Relaxed point defects in InSe (P63/mmc)

Each is one defect in a periodic cell, named by the atoms that it adds and removes. Nearby atoms may have rearranged, and its site needn't be the most stable one. Unless it was free, the lattice is the bulk crystal's, which may come from another functional.

One interstitial H atom (HIn28Se28, charge +1), loosely relaxed in r2SCAN+rVV10:
57
Lattice="-8.0333 6.957 0 -10.0416 -3.4785 0 -2.0083 3.4785 16.9306" pbc="T T T"
Se -8.052 -2.307 1.544
Se -14.084 1.184 1.565
Se -10.068 1.195 1.553
Se -6.054 1.185 1.569
Se -2.044 1.175 1.553
Se -12.075 4.659 1.575
Se -8.058 4.661 1.569
In -10.061 -1.138 2.786
In -6.053 -1.139 2.83
In -16.086 2.342 2.836
In -12.07 2.337 2.838
In -8.057 2.341 2.839
In -4.036 2.341 2.832
In -10.062 5.821 2.838
In -10.055 -1.141 5.562
In -16.087 2.336 5.624
In -12.064 2.332 5.624
In -8.044 2.329 5.627
In -4.029 2.34 5.62
In -14.075 5.814 5.617
In -10.052 5.815 5.624
Se -14.08 1.179 6.894
Se -10.059 1.153 6.892
Se -6.036 1.173 6.894
Se -2.007 1.191 6.887
Se -16.106 4.668 6.887
Se -12.069 4.656 6.889
Se -8.054 4.651 6.898
H -10.102 -1.165 8.97
Se -12.093 2.321 9.978
Se -4.063 2.306 9.988
Se -8.049 2.354 9.987
Se -14.058 5.82 9.978
Se -10.049 5.782 9.985
Se -6.007 5.775 9.981
Se -18.098 5.803 10.462
In -6.083 1.169 11.295
In -12.072 4.638 11.27
In -4.022 4.602 11.298
In -8.028 4.674 11.294
In -10.069 1.446 11.373
In -15.848 4.504 11.358
In -10.3 7.978 11.381
In -10.063 1.207 14.148
In -16.041 4.612 14.132
In -12.069 4.634 14.075
In -8.043 4.642 14.087
In -4.034 4.621 14.09
In -14.086 8.116 14.088
In -10.099 8.086 14.152
Se -18.083 5.793 15.297
Se -12.091 2.33 15.372
Se -8.03 2.332 15.375
Se -14.05 5.805 15.366
Se -10.054 5.761 15.371
Se -6.031 5.776 15.372
Se -12.087 9.273 15.38

One interstitial H atom (HIn64Se64, charge -1), relaxed in r2SCAN+rVV10:
129
Lattice="16.0666 0 0 8.0333 13.9141 0 0 0 16.9306" pbc="T T T"
Se 2.062 1.19 1.478
Se 13.984 1.188 1.478
Se 8.024 11.527 1.48
Se 6.029 1.155 1.57
Se 10.023 1.151 1.568
Se 4.013 4.645 1.571
Se 8.028 4.637 1.579
Se 12.041 4.643 1.572
Se 16.063 4.562 1.577
Se 6.01 8.109 1.57
Se 10.041 8.111 1.572
Se 14.046 8.107 1.593
Se 18.069 8.107 1.589
Se 11.996 11.624 1.572
Se 16.058 11.594 1.587
Se 20.12 11.617 1.574
In 4.01 2.316 2.824
In 8.028 2.31 2.842
In 12.039 2.314 2.827
In 6.012 5.802 2.841
In 10.044 5.802 2.842
In 14.094 5.758 2.825
In 18.029 5.761 2.826
In 8.024 9.277 2.827
In 12.038 9.323 2.826
In 16.059 9.271 2.847
In 20.079 9.317 2.827
In 14.011 12.736 2.826
In 18.107 12.733 2.826
In 16.056 2.086 2.871
In 9.86 12.854 2.858
In 22.256 12.853 2.855
H 16.065 0.012 3.542
In 3.997 2.312 5.612
In 8.028 2.316 5.626
In 12.052 2.311 5.615
In 16.055 2.374 5.621
In 6.016 5.8 5.625
In 10.041 5.8 5.625
In 14.068 5.793 5.617
In 18.055 5.795 5.618
In 8.026 9.289 5.615
In 12.048 9.291 5.617
In 16.06 9.275 5.636
In 20.072 9.287 5.618
In 10.071 12.734 5.612
In 14.046 12.745 5.618
In 18.075 12.745 5.617
In 22.054 12.738 5.611
Se 1.993 1.157 6.877
Se 6.014 1.158 6.887
Se 10.036 1.156 6.891
Se 14.054 1.156 6.882
Se 4.007 4.635 6.887
Se 8.027 4.639 6.895
Se 12.048 4.635 6.888
Se 16.061 4.68 6.948
Se 6.017 8.12 6.89
Se 10.035 8.122 6.888
Se 14.044 8.112 6.894
Se 18.073 8.113 6.897
Se 8.026 11.602 6.88
Se 12.072 11.581 6.935
Se 16.059 11.599 6.898
Se 20.05 11.58 6.93
Se 4.017 2.318 10.033
Se 8.032 2.319 10.028
Se 12.048 2.319 10.033
Se 16.066 2.32 10.029
Se 6.025 5.796 10.028
Se 10.041 5.797 10.028
Se 14.058 5.798 10.035
Se 18.075 5.798 10.035
Se 8.033 9.274 10.033
Se 12.051 9.274 10.033
Se 16.066 9.275 10.038
Se 20.082 9.274 10.033
Se 10.044 12.752 10.029
Se 14.059 12.753 10.033
Se 18.073 12.752 10.033
Se 22.089 12.752 10.029
In 2.005 1.157 11.301
In 6.026 1.158 11.303
In 10.038 1.157 11.302
In 14.058 1.157 11.3
In 4.016 4.638 11.303
In 8.032 4.637 11.301
In 12.048 4.639 11.303
In 16.065 4.636 11.307
In 6.022 8.113 11.303
In 10.042 8.114 11.303
In 14.056 8.115 11.309
In 18.075 8.115 11.309
In 8.032 11.595 11.3
In 12.049 11.593 11.307
In 16.065 11.595 11.309
In 20.081 11.593 11.306
In 2.006 1.157 14.089
In 6.028 1.156 14.09
In 10.035 1.156 14.089
In 14.058 1.158 14.088
In 4.016 4.641 14.09
In 8.032 4.637 14.09
In 12.048 4.641 14.09
In 16.065 4.637 14.098
In 6.02 8.113 14.09
In 10.044 8.113 14.09
In 14.055 8.114 14.099
In 18.076 8.114 14.098
In 8.032 11.594 14.088
In 12.05 11.592 14.097
In 16.065 11.595 14.098
In 20.08 11.592 14.097
Se 4.019 2.32 15.354
Se 8.033 2.32 15.364
Se 12.045 2.32 15.353
Se 16.065 2.316 15.362
Se 6.026 5.796 15.364
Se 10.04 5.796 15.364
Se 14.056 5.795 15.369
Se 18.076 5.795 15.368
Se 8.033 9.272 15.354
Se 12.047 9.275 15.37
Se 16.066 9.275 15.367
Se 20.084 9.274 15.369
Se 10.04 12.754 15.361
Se 14.057 12.756 15.368
Se 18.074 12.756 15.368
Se 22.092 12.754 15.36

One interstitial H atom (HIn64Se64, atomic moments summing to 0.6 μB), relaxed in r2SCAN+rVV10:
129
Lattice="16.0666 0 0 8.0333 13.9141 0 0 0 16.9306" pbc="T T T"
Se 2.033 1.173 1.517
Se 13.997 1.177 1.511
Se 8.016 11.568 1.529
Se 6.016 1.156 1.562
Se 10.017 1.157 1.559
Se 4.004 4.647 1.561
Se 8.02 4.64 1.567
Se 12.034 4.648 1.562
Se 16.052 4.572 1.636
Se 6.005 8.115 1.559
Se 10.03 8.118 1.564
Se 14.047 8.113 1.569
Se 18.054 8.111 1.57
Se 12.007 11.61 1.605
Se 16.049 11.592 1.57
Se 20.087 11.606 1.598
In 4.014 2.328 2.827
In 8.019 2.319 2.835
In 12.019 2.329 2.827
In 6.011 5.803 2.835
In 10.028 5.804 2.836
In 14.048 5.792 2.842
In 18.059 5.789 2.842
In 8.015 9.27 2.83
In 12.037 9.282 2.839
In 16.051 9.276 2.846
In 20.068 9.278 2.835
In 9.931 12.815 2.841
In 14.037 12.754 2.84
In 18.062 12.755 2.838
In 22.161 12.816 2.829
In 16.048 2.147 2.85
H 16.043 0.121 3.943
In 4.019 2.329 5.614
In 8.021 2.32 5.623
In 12.02 2.328 5.614
In 6.012 5.801 5.623
In 10.029 5.801 5.624
In 14.037 5.808 5.626
In 18.074 5.808 5.626
In 8.017 9.264 5.616
In 12.041 9.27 5.625
In 16.053 9.276 5.634
In 20.069 9.269 5.622
In 10.011 12.765 5.633
In 14.054 12.757 5.626
In 18.053 12.758 5.624
In 22.098 12.769 5.621
In 16.052 2.296 5.654
Se 2.01 1.165 6.895
Se 6.013 1.163 6.9
Se 10.026 1.162 6.901
Se 14.026 1.164 6.895
Se 4.008 4.638 6.902
Se 8.019 4.64 6.894
Se 12.033 4.639 6.9
Se 16.054 4.65 6.887
Se 6.011 8.116 6.901
Se 10.026 8.118 6.899
Se 14.045 8.12 6.911
Se 18.062 8.12 6.908
Se 8.016 11.587 6.89
Se 12.04 11.594 6.888
Se 16.053 11.594 6.908
Se 20.068 11.595 6.88
Se 4.016 2.319 10.036
Se 8.032 2.319 10.03
Se 12.049 2.319 10.036
Se 16.066 2.319 10.031
Se 6.024 5.797 10.031
Se 10.041 5.797 10.031
Se 14.059 5.797 10.029
Se 18.073 5.797 10.029
Se 8.033 9.275 10.035
Se 12.051 9.276 10.029
Se 16.066 9.275 10.036
Se 20.081 9.277 10.029
Se 10.042 12.753 10.03
Se 14.057 12.752 10.029
Se 18.075 12.752 10.028
Se 22.09 12.754 10.03
In 2.005 1.157 11.304
In 6.026 1.155 11.303
In 10.037 1.155 11.303
In 14.058 1.158 11.304
In 4.014 4.641 11.304
In 8.032 4.637 11.304
In 12.05 4.641 11.304
In 16.065 4.638 11.304
In 6.02 8.115 11.303
In 10.044 8.115 11.304
In 14.055 8.114 11.305
In 18.075 8.114 11.305
In 8.032 11.596 11.303
In 12.049 11.593 11.304
In 16.065 11.596 11.305
In 20.081 11.594 11.304
In 2.005 1.157 14.091
In 6.026 1.156 14.09
In 10.037 1.156 14.09
In 14.059 1.157 14.091
In 4.014 4.64 14.091
In 8.032 4.637 14.09
In 12.05 4.642 14.091
In 16.065 4.637 14.092
In 6.02 8.115 14.09
In 10.044 8.115 14.091
In 14.055 8.113 14.094
In 18.076 8.113 14.094
In 8.032 11.596 14.09
In 12.05 11.593 14.092
In 16.065 11.597 14.093
In 20.08 11.593 14.092
Se 4.017 2.319 15.356
Se 8.032 2.319 15.363
Se 12.047 2.32 15.354
Se 16.066 2.319 15.363
Se 6.024 5.797 15.363
Se 10.041 5.798 15.363
Se 14.06 5.795 15.37
Se 18.072 5.795 15.368
Se 8.032 9.275 15.356
Se 12.049 9.276 15.368
Se 16.066 9.276 15.361
Se 20.083 9.277 15.367
Se 10.041 12.754 15.362
Se 14.056 12.754 15.367
Se 18.076 12.754 15.367
Se 22.09 12.754 15.361
